Relaxed structures from a DFT study of these cases:
- Hf(NO3)4 adsorbed on amorphous SiO2 with 4.1 OH per nm²
- the reaction O-H* + Hf(NO3)4 → O-Hf(NO3)3* + HNO3 on amorphous SiO2 with 4.1 OH per nm²

They can include metastable forms and reference structures, such as a clean host or a free molecule. Learned potentials proposed many of the starting structures, and made any amorphous part.

A slab (H11HfN3O69Si29), relaxed in r2SCAN+rVV10 with the first 34 atoms held:
113
Lattice="12.0481 0 0 -0.1842 12.0409 0 0 0 32.5" pbc="T T F"
H 6.495 8.504 6
H 1.397 2.37 6.221
H 5.891 4.253 6.189
H 11.44 11.547 6.236
O 0.269 11.59 6.618
O 0.771 2.226 6.933
O 8.161 3.645 7.092
H 10.634 4.226 7.212
Si 6.606 3.958 7.436
Si 6.571 8.685 7.449
Si 0.771 0.764 7.654
O 7.192 10.182 7.744
H 2.94 4.14 7.884
Si 9.444 3.98 8.027
O 5.941 2.668 8.148
O 7.549 7.546 8.092
O 5.076 8.57 8.086
O 2.237 0.405 8.21
O 6.488 5.182 8.481
O 9.145 0.083 8.704
O 11.695 0.874 8.784
O 9.067 5.368 8.81
O 3.884 10.753 8.875
O 9.703 2.679 8.951
Si 7.654 6.183 8.968
Si 7.948 10.878 9
Si 3.326 0.06 9.346
Si 10.2 1.178 9.301
Si 4.285 9.267 9.312
O 8.806 9.659 9.647
O 2.968 8.441 9.835
O 6.863 11.426 10.101
O 5.329 9.28 10.562
O 2.308 11.819 10.685
Si 2.997 4.283 9.33
O 2.981 5.88 9.456
O 4.477 1.165 9.664
Si 5.364 2.522 9.68
O 4.375 3.751 9.986
O 1.794 3.554 10.142
O 7.321 6.449 10.527
Si 2.848 7.014 10.567
O 10.294 1.068 10.906
O 6.501 2.656 10.866
Si 9.24 9.51 11.2
O 1.41 6.786 11.283
O 4.154 7.007 11.547
O 10.735 10.006 11.453
O 11.727 3.209 11.567
Si 1.299 3.273 11.665
O 9.027 7.999 11.706
Si 7.087 11.448 11.716
O 9.026 3.146 11.811
Si 10.439 2.314 11.942
Si 7.669 7.151 11.925
Si 4.946 8.397 11.904
O 7.822 0.854 12.145
Si 7.582 2.438 12.067
O 8.243 10.406 12.082
Si 2.023 0.264 12.151
O 1.977 1.897 12.225
O 0.343 11.782 12.37
O 6.403 8.006 12.491
O 1.704 4.546 12.611
Si 1.169 6.082 12.731
O 5.85 11.123 12.703
O 3.905 9.195 12.839
Si 11.454 10.553 12.795
O 8.017 6.1 13.1
O 11.688 6.069 13.306
O 0.242 9.274 13.315
O 2.762 11.581 13.272
O 10.682 1.763 13.424
O 7.211 2.809 13.643
O 1.924 7.119 13.737
O 10.403 11.166 13.873
Si 3.327 10.217 13.961
Si 1.121 8.405 14.367
Si 5.947 11.149 14.359
Si 10.32 0.605 14.502
H 7.462 4.255 14.584
Si 8.227 6.346 14.678
O 6.195 0.654 14.787
O 8.784 0.916 14.895
Si 7.386 1.711 14.911
Si 11.352 6.342 14.89
O 2.236 9.447 14.89
H 7.26 9.393 14.941
O 7.212 10.362 14.94
O 4.55 10.583 14.929
O 9.759 6.549 15.067
O 7.643 4.925 15.293
O 7.35 7.569 15.272
O 0.052 7.717 15.383
O 11.865 5.042 15.696
O 11.29 0.699 15.788
O 3.942 6.152 15.971
H 6.794 7.39 16.045
O 5.065 4.283 16.13
H 11.256 1.491 16.328
O 7.22 2.519 16.281
N 4.862 5.518 16.377
H 11.815 5.063 16.657
O 5.806 6.035 17.123
Hf 7.009 4.163 17.27
O 9.276 4.016 17.436
N 9.413 5.216 17.841
O 8.296 5.866 17.892
O 10.464 5.712 18.133
O 5.421 3.592 18.675
O 7.465 3.462 19.301
N 6.228 3.28 19.638
O 5.879 2.874 20.693
